Relaxed surfaces of InGeSe (R-3m)

Miller indices refer to the conventional cell with roughly a = 4.1 Å, c = 36.8 Å. A slab's termination, or an adsorbate's site, needn't be the most stable one. Unless it was free, the lattice is the bulk crystal's, which may come from another functional.

A (0001) slab (2 Ge, 2 In and 2 Se atoms), relaxed in r2SCAN+rVV10:
6
Lattice="4.0159 0 0 -2.008 3.4779 0 0 0 22.9193" pbc="T T F"
Se 0 0 7.17
In 2.008 1.159 8.429
Ge 2.008 1.159 11.047
Ge 0 2.319 11.872
In 0 2.319 14.49
Se 0 0 15.749
